Relaxed structures from a DFT study of Cl at the coincidence interface of Mo(110) with Ta-terminated WC-type TaN(0001)

They can include metastable forms and reference structures, such as a clean host or a free molecule. Learned potentials proposed many of the starting structures, and made any amorphous part.

A slab (ClMo90N42Ta56), relaxed in r2SCAN with the first 43 atoms held:
189
Lattice="0 7.7175 0 -13.6428 0 0 0 0 35.09" pbc="T T F"
N -2.921 0.584 13.675
N -5.828 1.098 13.682
N -8.746 1.564 13.696
N -11.68 2.104 13.707
N -0.978 2.755 13.675
N -3.889 3.339 13.678
N -6.8 3.826 13.684
N -9.723 4.302 13.704
N -12.662 4.89 13.697
N -1.952 5.534 13.675
N -4.857 6.083 13.681
N -7.773 6.551 13.688
N -10.701 7.053 13.709
N 0 7.683 13.682
Ta -1.297 1.133 15.141
Ta -12.984 3.204 15.148
Ta -2.275 3.939 15.149
Ta -0.32 6.031 15.143
Ta -11.999 0.39 15.154
Ta -4.219 1.757 15.163
Ta -7.124 2.152 15.162
Ta -10.029 2.562 15.171
Ta -5.192 4.478 15.163
Ta -8.088 4.849 15.164
Ta -11.01 5.319 15.166
Ta -3.247 6.723 15.158
Ta -6.16 7.177 15.162
Ta -9.056 7.554 15.168
Mo -5.319 0.777 17.499
Mo -13.533 0.854 17.535
Mo -8.064 0.914 17.482
Mo -10.793 0.975 17.549
Mo -6.231 3.389 17.485
Mo -0.805 3.413 17.541
Mo -8.98 3.528 17.492
Mo -4.416 5.9 17.528
Mo -7.147 6.01 17.481
Mo -9.89 6.125 17.516
Mo -2.626 0.784 17.587
Mo -3.522 3.332 17.566
Mo -11.696 3.512 17.573
Mo -12.614 6.034 17.56
Mo -1.721 5.962 17.573
Cl -9.431 6.012 4.561
Ta -12.039 0.532 6.522
Ta -1.29 1.073 6.503
Ta -4.21 1.631 6.502
Ta -7.146 2.168 6.513
Ta -10.067 2.669 6.524
Ta -12.969 3.282 6.514
Ta -2.256 3.833 6.495
Ta -5.193 4.383 6.504
Ta -8.107 4.926 6.477
Ta -11.029 5.475 6.472
Ta -0.301 6.034 6.508
Ta -3.23 6.586 6.501
Ta -6.125 7.142 6.514
Ta -9.075 7.667 6.484
N -2.91 0.526 7.969
N -5.834 1.074 7.974
N -8.757 1.61 7.974
N -11.683 2.165 7.987
N -0.961 2.728 7.97
N -3.887 3.282 7.967
N -6.809 3.822 7.964
N -9.732 4.363 7.964
N -12.655 4.924 7.969
N -1.935 5.485 7.968
N -4.857 6.035 7.974
N -7.78 6.575 7.965
N -10.708 7.121 7.967
N -13.632 7.685 7.979
Ta -12.006 0.504 9.388
Ta -1.29 1.071 9.379
Ta -4.213 1.627 9.378
Ta -7.136 2.165 9.383
Ta -10.059 2.71 9.389
Ta -12.982 3.267 9.385
Ta -2.264 3.83 9.375
Ta -5.187 4.38 9.379
Ta -8.11 4.917 9.373
Ta -11.032 5.464 9.375
Ta -0.314 6.028 9.381
Ta -3.237 6.587 9.378
Ta -6.163 7.131 9.383
Ta -9.083 7.67 9.377
N -2.914 0.534 10.82
N -5.835 1.075 10.825
N -8.757 1.599 10.832
N -11.682 2.154 10.834
N -0.964 2.729 10.822
N -3.887 3.29 10.82
N -6.81 3.824 10.824
N -9.732 4.356 10.829
N -12.655 4.917 10.827
N -1.939 5.492 10.82
N -4.86 6.042 10.823
N -7.784 6.569 10.825
N -10.706 7.109 10.829
N -13.633 7.68 10.826
Ta -12.008 0.487 12.273
Ta -1.292 1.084 12.263
Ta -4.215 1.649 12.266
Ta -7.134 2.166 12.27
Ta -10.058 2.683 12.277
Ta -12.984 3.259 12.27
Ta -2.267 3.85 12.262
Ta -5.188 4.398 12.267
Ta -8.109 4.907 12.27
Ta -11.034 5.441 12.274
Ta -0.317 6.03 12.266
Ta -3.241 6.611 12.264
Ta -6.161 7.142 12.268
Ta -9.083 7.65 12.273
Mo -4.437 2.126 19.746
Mo -9.879 2.173 19.734
Mo -7.158 2.152 19.708
Mo -10.792 4.747 19.747
Mo -8.065 4.736 19.711
Mo -5.345 4.705 19.73
Mo -8.971 7.315 19.721
Mo -6.251 7.286 19.715
Mo -1.696 2.129 19.784
Mo -12.622 2.165 19.781
Mo -13.529 4.725 19.797
Mo -2.609 4.696 19.769
Mo -11.709 7.317 19.761
Mo -3.524 7.267 19.759
Mo -0.79 7.285 19.798
Mo -13.523 0.862 21.991
Mo -10.792 0.871 21.975
Mo -8.071 0.867 21.955
Mo -5.349 0.854 21.962
Mo -2.622 0.857 21.989
Mo -11.699 3.439 21.983
Mo -8.977 3.443 21.959
Mo -6.257 3.431 21.956
Mo -3.531 3.425 21.98
Mo -0.796 3.434 21.993
Mo -12.609 6.009 21.989
Mo -9.885 6.018 21.966
Mo -7.164 6.008 21.953
Mo -4.439 5.996 21.97
Mo -1.711 6.006 21.993
Mo -12.616 2.148 24.213
Mo -9.886 2.148 24.203
Mo -7.161 2.15 24.198
Mo -4.437 2.15 24.204
Mo -1.705 2.148 24.215
Mo -13.526 4.72 24.214
Mo -10.796 4.721 24.208
Mo -8.068 4.722 24.198
Mo -5.346 4.723 24.2
Mo -2.616 4.721 24.213
Mo -11.706 7.293 24.212
Mo -8.977 7.294 24.199
Mo -6.255 7.295 24.199
Mo -3.527 7.294 24.209
Mo -0.794 7.293 24.215
Mo -10.795 0.861 26.447
Mo -8.07 0.862 26.44
Mo -5.347 0.86 26.443
Mo -2.619 0.861 26.449
Mo -11.705 3.433 26.45
Mo -8.978 3.434 26.442
Mo -6.255 3.433 26.441
Mo -3.529 3.434 26.447
Mo -9.886 6.006 26.445
Mo -7.162 6.006 26.439
Mo -4.438 6.006 26.445
Mo -13.527 0.861 26.452
Mo -0.796 3.433 26.452
Mo -12.616 6.006 26.451
Mo -1.708 6.006 26.451
Mo -12.618 2.144 28.574
Mo -9.887 2.143 28.572
Mo -7.162 2.147 28.57
Mo -4.436 2.152 28.573
Mo -1.706 2.15 28.574
Mo -13.529 4.719 28.574
Mo -10.797 4.715 28.573
Mo -8.07 4.717 28.57
Mo -5.345 4.724 28.571
Mo -2.616 4.724 28.574
Mo -11.707 7.288 28.573
Mo -8.978 7.288 28.571
Mo -6.254 7.294 28.57
Mo -3.526 7.297 28.574
Mo -0.796 7.294 28.575

A slab (ClMo90N42Ta56), relaxed in r2SCAN with the first 43 atoms held:
189
Lattice="0 7.7175 0 -13.6428 0 0 0 0 35.09" pbc="T T F"
N -2.921 0.584 13.675
N -5.828 1.098 13.682
N -8.746 1.564 13.696
N -11.68 2.104 13.707
N -0.978 2.755 13.675
N -3.889 3.339 13.678
N -6.8 3.826 13.684
N -9.723 4.302 13.704
N -12.662 4.89 13.697
N -1.952 5.534 13.675
N -4.857 6.083 13.681
N -7.773 6.551 13.688
N -10.701 7.053 13.709
N 0 7.683 13.682
Ta -1.297 1.133 15.141
Ta -12.984 3.204 15.148
Ta -2.275 3.939 15.149
Ta -0.32 6.031 15.143
Ta -11.999 0.39 15.154
Ta -4.219 1.757 15.163
Ta -7.124 2.152 15.162
Ta -10.029 2.562 15.171
Ta -5.192 4.478 15.163
Ta -8.088 4.849 15.164
Ta -11.01 5.319 15.166
Ta -3.247 6.723 15.158
Ta -6.16 7.177 15.162
Ta -9.056 7.554 15.168
Mo -5.319 0.777 17.499
Mo -13.533 0.854 17.535
Mo -8.064 0.914 17.482
Mo -10.793 0.975 17.549
Mo -6.231 3.389 17.485
Mo -0.805 3.413 17.541
Mo -8.98 3.528 17.492
Mo -4.416 5.9 17.528
Mo -7.147 6.01 17.481
Mo -9.89 6.125 17.516
Mo -2.626 0.784 17.587
Mo -3.522 3.332 17.566
Mo -11.696 3.512 17.573
Mo -12.614 6.034 17.56
Mo -1.721 5.962 17.573
Ta -12.003 0.514 6.506
Ta -1.284 1.071 6.501
Ta -4.21 1.624 6.5
Ta -7.134 2.17 6.505
Ta -10.056 2.718 6.508
Ta -12.978 3.272 6.504
Ta -2.259 3.829 6.5
Ta -5.185 4.379 6.502
Ta -8.108 4.925 6.506
Ta -11.029 5.474 6.507
Ta -0.309 6.03 6.503
Ta -3.235 6.586 6.5
Ta -6.16 7.134 6.503
Ta -9.082 7.68 6.507
N -2.911 0.523 7.968
N -5.835 1.071 7.971
N -8.758 1.614 7.976
N -11.68 2.165 7.975
N -0.961 2.725 7.97
N -3.886 3.28 7.968
N -6.809 3.824 7.972
N -9.732 4.368 7.977
N -12.655 4.924 7.974
N -1.936 5.484 7.968
N -4.86 6.035 7.969
N -7.784 6.577 7.974
N -10.706 7.125 7.976
N -13.629 7.683 7.971
Ta -12.007 0.506 9.383
Ta -1.288 1.07 9.376
Ta -4.213 1.625 9.376
Ta -7.136 2.166 9.381
Ta -10.059 2.708 9.386
Ta -12.982 3.266 9.381
Ta -2.263 3.829 9.376
Ta -5.187 4.379 9.378
Ta -8.11 4.918 9.383
Ta -11.033 5.465 9.385
Ta -0.314 6.027 9.379
Ta -3.238 6.587 9.376
Ta -6.162 7.132 9.379
Ta -9.085 7.671 9.385
N -2.913 0.534 10.819
N -5.835 1.074 10.823
N -8.758 1.602 10.832
N -11.682 2.153 10.831
N -0.964 2.729 10.821
N -3.887 3.29 10.819
N -6.809 3.822 10.825
N -9.733 4.354 10.833
N -12.657 4.916 10.827
N -1.939 5.491 10.819
N -4.861 6.042 10.821
N -7.783 6.57 10.829
N -10.707 7.11 10.833
N -13.632 7.681 10.823
Ta -12.009 0.488 12.272
Ta -1.292 1.083 12.262
Ta -4.215 1.648 12.265
Ta -7.134 2.166 12.27
Ta -10.059 2.683 12.277
Ta -12.984 3.258 12.269
Ta -2.267 3.85 12.262
Ta -5.187 4.398 12.267
Ta -8.109 4.907 12.272
Ta -11.034 5.44 12.276
Ta -0.317 6.03 12.265
Ta -3.241 6.611 12.264
Ta -6.16 7.142 12.268
Ta -9.084 7.651 12.275
Mo -4.435 2.127 19.748
Mo -9.878 2.175 19.733
Mo -7.157 2.153 19.707
Mo -10.793 4.748 19.747
Mo -8.063 4.737 19.712
Mo -5.344 4.706 19.73
Mo -8.972 7.316 19.721
Mo -6.249 7.287 19.716
Mo -1.696 2.131 19.785
Mo -12.622 2.166 19.781
Mo -13.53 4.727 19.797
Mo -2.608 4.697 19.77
Mo -11.709 7.319 19.762
Mo -3.523 7.268 19.759
Mo -0.79 7.287 19.799
Mo -13.523 0.865 21.993
Mo -10.793 0.872 21.975
Mo -8.069 0.869 21.954
Mo -5.346 0.854 21.962
Mo -2.62 0.859 21.993
Mo -11.698 3.443 21.982
Mo -8.977 3.445 21.957
Mo -6.254 3.433 21.956
Mo -3.529 3.427 21.982
Mo -0.797 3.437 21.996
Mo -12.611 6.01 21.991
Mo -9.883 6.02 21.964
Mo -7.163 6.01 21.951
Mo -4.437 5.999 21.973
Mo -1.711 6.009 21.996
Mo -12.618 2.153 24.217
Mo -9.883 2.151 24.199
Mo -7.161 2.153 24.193
Mo -4.435 2.154 24.207
Mo -1.704 2.152 24.212
Mo -13.526 4.727 24.216
Mo -10.796 4.723 24.208
Mo -8.067 4.725 24.194
Mo -5.346 4.727 24.195
Mo -2.615 4.725 24.221
Mo -11.703 7.297 24.209
Mo -8.975 7.296 24.195
Mo -6.25 7.297 24.199
Mo -3.522 7.295 24.22
Mo -0.793 7.297 24.224
Mo -13.51 0.869 26.439
Mo -10.792 0.863 26.441
Mo -8.067 0.868 26.435
Mo -5.347 0.863 26.437
Mo -11.703 3.438 26.444
Mo -8.977 3.436 26.437
Mo -6.252 3.441 26.438
Mo -3.533 3.421 26.427
Mo -9.882 6.009 26.439
Mo -7.161 6.011 26.428
Mo -2.608 0.859 26.466
Mo -0.801 3.437 26.461
Mo -12.615 6.009 26.457
Mo -4.428 6.007 26.464
Mo -1.709 6.011 26.475
Mo -12.611 2.131 28.572
Mo -9.881 2.139 28.569
Mo -7.162 2.149 28.565
Mo -4.427 2.158 28.568
Mo -1.707 2.189 28.564
Mo -13.454 4.683 28.576
Mo -10.781 4.716 28.578
Mo -8.074 4.726 28.568
Mo -5.362 4.73 28.56
Mo -2.599 4.709 28.619
Mo -11.714 7.288 28.578
Mo -8.972 7.283 28.568
Mo -6.256 7.296 28.572
Mo -0.752 7.273 28.617
Mo -3.588 7.351 28.618
Cl -2.252 6.41 30.519

A slab (ClMo89N42Ta56), relaxed in r2SCAN with the first 43 atoms held:
188
Lattice="0 7.7175 0 -13.6428 0 0 0 0 35.09" pbc="T T F"
N -2.921 0.584 13.675
N -5.828 1.098 13.682
N -8.746 1.564 13.696
N -11.68 2.104 13.707
N -0.978 2.755 13.675
N -3.889 3.339 13.678
N -6.8 3.826 13.684
N -9.723 4.302 13.704
N -12.662 4.89 13.697
N -1.952 5.534 13.675
N -4.857 6.083 13.681
N -7.773 6.551 13.688
N -10.701 7.053 13.709
N 0 7.683 13.682
Ta -1.297 1.133 15.141
Ta -12.984 3.204 15.148
Ta -2.275 3.939 15.149
Ta -0.32 6.031 15.143
Ta -11.999 0.39 15.154
Ta -4.219 1.757 15.163
Ta -7.124 2.152 15.162
Ta -10.029 2.562 15.171
Ta -5.192 4.478 15.163
Ta -8.088 4.849 15.164
Ta -11.01 5.319 15.166
Ta -3.247 6.723 15.158
Ta -6.16 7.177 15.162
Ta -9.056 7.554 15.168
Mo -5.319 0.777 17.499
Mo -13.533 0.854 17.535
Mo -8.064 0.914 17.482
Mo -10.793 0.975 17.549
Mo -6.231 3.389 17.485
Mo -0.805 3.413 17.541
Mo -8.98 3.528 17.492
Mo -4.416 5.9 17.528
Mo -7.147 6.01 17.481
Mo -9.89 6.125 17.516
Mo -2.626 0.784 17.587
Mo -3.522 3.332 17.566
Mo -11.696 3.512 17.573
Mo -12.614 6.034 17.56
Mo -1.721 5.962 17.573
Cl -2.898 0.534 4.683
Ta -11.999 0.516 6.511
Ta -1.219 1.088 6.488
Ta -4.265 1.663 6.488
Ta -7.134 2.17 6.51
Ta -10.052 2.724 6.508
Ta -12.974 3.267 6.51
Ta -2.254 3.856 6.513
Ta -5.189 4.377 6.512
Ta -8.112 4.924 6.508
Ta -11.024 5.476 6.508
Ta -0.279 6.005 6.509
Ta -3.254 6.519 6.489
Ta -6.201 7.122 6.51
Ta -9.084 7.69 6.508
N -2.912 0.52 7.92
N -5.844 1.073 7.968
N -8.761 1.616 7.979
N -11.677 2.167 7.978
N -0.951 2.724 7.967
N -3.893 3.281 7.966
N -6.815 3.824 7.976
N -9.732 4.372 7.981
N -12.654 4.927 7.976
N -1.937 5.471 7.965
N -4.866 6.029 7.966
N -7.783 6.58 7.977
N -10.703 7.127 7.978
N -13.619 7.682 7.968
Ta -12.005 0.507 9.387
Ta -1.289 1.067 9.367
Ta -4.212 1.623 9.368
Ta -7.138 2.168 9.386
Ta -10.059 2.71 9.388
Ta -12.979 3.265 9.385
Ta -2.265 3.823 9.378
Ta -5.189 4.377 9.384
Ta -8.111 4.919 9.387
Ta -11.032 5.467 9.387
Ta -0.315 6.027 9.379
Ta -3.238 6.587 9.366
Ta -6.16 7.133 9.38
Ta -9.085 7.673 9.387
N -2.913 0.532 10.809
N -5.833 1.074 10.822
N -8.758 1.603 10.833
N -11.682 2.154 10.833
N -0.965 2.726 10.819
N -3.887 3.287 10.818
N -6.809 3.822 10.828
N -9.733 4.355 10.835
N -12.658 4.917 10.827
N -1.94 5.491 10.816
N -4.859 6.043 10.819
N -7.782 6.571 10.829
N -10.707 7.111 10.834
N -13.634 7.681 10.822
Ta -12.009 0.488 12.273
Ta -1.293 1.083 12.259
Ta -4.214 1.648 12.263
Ta -7.134 2.166 12.271
Ta -10.059 2.683 12.279
Ta -12.985 3.258 12.27
Ta -2.268 3.849 12.262
Ta -5.187 4.397 12.267
Ta -8.109 4.907 12.274
Ta -11.035 5.441 12.277
Ta -0.318 6.03 12.265
Ta -3.241 6.611 12.261
Ta -6.16 7.142 12.268
Ta -9.083 7.651 12.276
Mo -4.432 2.128 19.746
Mo -9.875 2.176 19.733
Mo -7.153 2.157 19.71
Mo -8.063 4.74 19.709
Mo -5.341 4.707 19.731
Mo -10.791 4.751 19.745
Mo -8.967 7.318 19.721
Mo -6.248 7.289 19.716
Mo -1.696 2.133 19.786
Mo -12.619 2.167 19.778
Mo -13.529 4.727 19.799
Mo -2.609 4.699 19.769
Mo -11.709 7.32 19.762
Mo -3.522 7.27 19.759
Mo -0.789 7.289 19.799
Mo -13.524 0.871 21.994
Mo -10.789 0.877 21.972
Mo -8.066 0.872 21.954
Mo -5.341 0.857 21.96
Mo -2.619 0.862 21.993
Mo -11.694 3.444 21.978
Mo -8.974 3.449 21.954
Mo -6.254 3.436 21.95
Mo -3.526 3.431 21.988
Mo -0.792 3.443 21.987
Mo -12.606 6.015 21.989
Mo -9.88 6.023 21.965
Mo -7.156 6.01 21.955
Mo -4.433 6.003 21.975
Mo -1.709 6.014 21.991
Mo -1.706 2.145 24.224
Mo -12.611 2.157 24.212
Mo -9.88 2.157 24.195
Mo -7.151 2.161 24.189
Mo -4.434 2.16 24.203
Mo -13.525 4.726 24.206
Mo -10.789 4.73 24.2
Mo -8.061 4.731 24.196
Mo -5.334 4.741 24.209
Mo -2.607 4.728 24.212
Mo -11.7 7.301 24.206
Mo -8.971 7.303 24.192
Mo -6.25 7.305 24.197
Mo -3.521 7.302 24.217
Mo -0.786 7.3 24.214
Mo -10.786 0.866 26.447
Mo -8.063 0.88 26.419
Mo -5.319 0.854 26.443
Mo -11.695 3.446 26.44
Mo -8.974 3.442 26.432
Mo -6.244 3.448 26.432
Mo -3.521 3.444 26.443
Mo -0.791 3.44 26.444
Mo -12.608 6.009 26.431
Mo -9.88 6.021 26.444
Mo -7.154 6.019 26.44
Mo -4.426 6.018 26.448
Mo -13.521 0.869 26.454
Mo -2.616 0.872 26.455
Mo -1.722 6.034 26.452
Mo -4.45 2.191 28.531
Mo -1.7 2.223 28.532
Mo -5.336 4.674 28.528
Mo -2.587 4.709 28.536
Mo -6.316 7.311 28.54
Mo -0.712 7.299 28.544
Mo -9.87 2.122 28.564
Mo -7.151 2.145 28.554
Mo -12.597 2.191 28.559
Mo -13.523 4.744 28.56
Mo -8.074 4.697 28.556
Mo -10.794 4.761 28.563
Mo -11.735 7.308 28.572
Mo -8.931 7.292 28.57
